Relaxed structures from a DFT study of B on Si's site next to F on C's site in SiC (P63mc)

They can include metastable forms and reference structures, such as a clean host or a free molecule. Learned potentials proposed many of the starting structures, and made any amorphous part.

A periodic cell (BC79FSi79), relaxed in r2SCAN:
160
Lattice="-6.1558 10.6621 0 7.6947 -2.6655 -10.0771 -12.3115 -5.3311 0" pbc="T T T"
Si -0.001 -5.329 -10.071
Si -4.618 -2.665 -10.057
Si -1.528 -2.67 -10.051
Si 1.545 -2.671 -10.072
Si 0.012 -0.009 -10.052
Si -7.704 2.672 -10.076
Si -1.537 2.662 -10.058
Si -3.077 5.323 -10.074
C -6.17 -5.318 -8.214
C -3.072 -5.322 -8.208
C -7.698 -2.661 -8.185
C -4.624 -2.668 -8.17
C -1.537 -2.667 -8.17
C 1.539 -2.666 -8.181
C 4.601 -2.658 -8.214
C -9.239 0.003 -8.189
C -6.156 0.008 -8.197
C -3.104 0.013 -8.205
C 0.001 -0.002 -8.172
C 3.073 0.004 -8.189
C -10.783 2.671 -8.2
C -7.699 2.669 -8.186
C -4.623 2.663 -8.195
C -1.542 2.67 -8.172
C 1.534 2.668 -8.188
C -6.157 5.334 -8.182
C -3.077 5.333 -8.181
C -0.005 5.321 -8.211
Si -4.626 -6.183 -7.615
Si -7.695 -0.883 -7.561
Si -4.624 -0.887 -7.555
Si -1.553 -0.883 -7.564
Si 4.612 -0.884 -7.569
Si -9.234 1.778 -7.576
Si -6.158 1.778 -7.557
Si -3.085 1.779 -7.555
Si -0.003 1.779 -7.55
Si 3.073 1.782 -7.557
Si -7.698 4.445 -7.557
Si -4.617 4.442 -7.556
Si 1.533 4.446 -7.56
Si -0.036 7.097 -7.616
Si -6.164 -3.555 -7.547
Si -3.081 -3.556 -7.549
Si 0.002 -3.553 -7.546
Si 1.538 -0.889 -7.549
Si -1.539 4.446 -7.548
Si -3.078 7.113 -7.55
C -7.71 -6.21 -5.674
C -3.082 -3.575 -5.651
C -9.241 -3.546 -5.662
C -10.774 -0.878 -5.663
C -7.696 -0.881 -5.664
C -4.618 -0.9 -5.658
C -1.549 -0.893 -5.666
C 1.533 -0.886 -5.658
C -12.359 1.773 -5.747
C -9.257 1.792 -5.657
C -6.158 1.775 -5.66
C -3.077 1.779 -5.659
C -0.002 1.781 -5.658
C -7.697 4.437 -5.661
C -4.609 4.446 -5.659
C -10.791 4.485 -5.746
C -6.155 7.105 -5.655
C -6.167 -3.568 -5.644
C -1.527 4.458 -5.649
C -3.071 7.124 -5.645
Si -10.838 2.703 -5.337
Si -6.183 -5.352 -5.01
Si -10.776 -2.656 -5.037
Si -7.698 -2.664 -5.035
Si -4.621 -2.685 -5.03
Si -1.546 -2.677 -5.038
Si -12.296 0.032 -5.035
Si -9.236 0.002 -5.032
Si -6.15 -0.006 -5.036
Si -3.081 -0.003 -5.038
Si -0.009 0 -5.041
Si 3.066 0.009 -5.037
Si -13.848 2.7 -5.011
Si -7.693 2.666 -5.029
Si -4.612 2.669 -5.035
Si -1.535 2.678 -5.036
Si -9.248 5.299 -5.035
Si -6.154 5.327 -5.036
Si -3.067 5.346 -5.029
Si -4.619 8 -5.033
F -11.193 2.903 -3.757
C -0.012 -0.004 -3.153
C -7.71 7.959 -3.151
C -9.259 -5.315 -3.149
C -7.686 -2.677 -3.148
C -4.62 -2.725 -3.142
C -10.772 -2.647 -3.149
C -9.182 -0.023 -3.15
C -6.123 -0.025 -3.148
C -3.07 -0.01 -3.15
C -12.231 0.114 -3.139
C -7.642 2.63 -3.146
C -4.59 2.67 -3.148
C -1.516 2.698 -3.149
C -13.794 2.777 -3.09
C -12.372 5.218 -3.089
C -9.284 5.199 -3.14
C -6.152 5.318 -3.148
C -3.043 5.369 -3.141
C -4.622 7.998 -3.147
Si -10.79 -4.431 -2.523
Si -7.715 -4.445 -2.51
Si -9.22 -1.785 -2.516
Si -6.141 -1.804 -2.515
Si -3.086 -1.805 -2.522
Si -12.283 -1.714 -2.522
Si -7.648 0.859 -2.516
Si -4.6 0.886 -2.522
Si -1.535 0.9 -2.525
Si -13.8 0.967 -2.5
Si -6.133 3.545 -2.515
Si -15.409 3.575 -2.511
Si -3.057 3.58 -2.522
Si -10.806 6.131 -2.5
Si -7.724 6.159 -2.523
Si -4.61 6.223 -2.516
Si -6.17 8.872 -2.522
Si -10.609 0.953 -2.42
Si -9.202 3.377 -2.42
B -12.709 3.783 -2.379
C -12.357 3.579 -0.768
C -10.78 -4.435 -0.629
C -12.309 -1.762 -0.629
C -9.227 -1.771 -0.624
C -6.152 -1.784 -0.619
C -13.843 0.896 -0.611
C -10.764 0.877 -0.56
C -7.687 0.883 -0.616
C -4.618 0.891 -0.63
C -1.543 0.895 -0.632
C -15.408 3.562 -0.619
C -9.217 3.55 -0.56
C -6.153 3.55 -0.62
C -3.079 3.565 -0.63
C -13.863 6.229 -0.616
C -10.771 6.207 -0.61
C -7.701 6.205 -0.631
C -4.619 6.222 -0.621
C -9.238 8.88 -0.629
C -6.166 8.883 -0.629
Si -10.769 -2.655 -0.013
Si -15.387 0.007 0
Si -3.085 0.001 -0.018
Si -0.006 0.003 -0.016
Si -13.854 2.676 -0.018
Si -10.802 2.682 -0.038
Si -4.614 2.668 -0.002
Si -1.544 2.677 -0.019
Si -12.32 5.327 -0.016
Si -6.158 5.327 -0.001
Si -7.702 7.984 -0.018
Si -4.627 7.999 -0.002
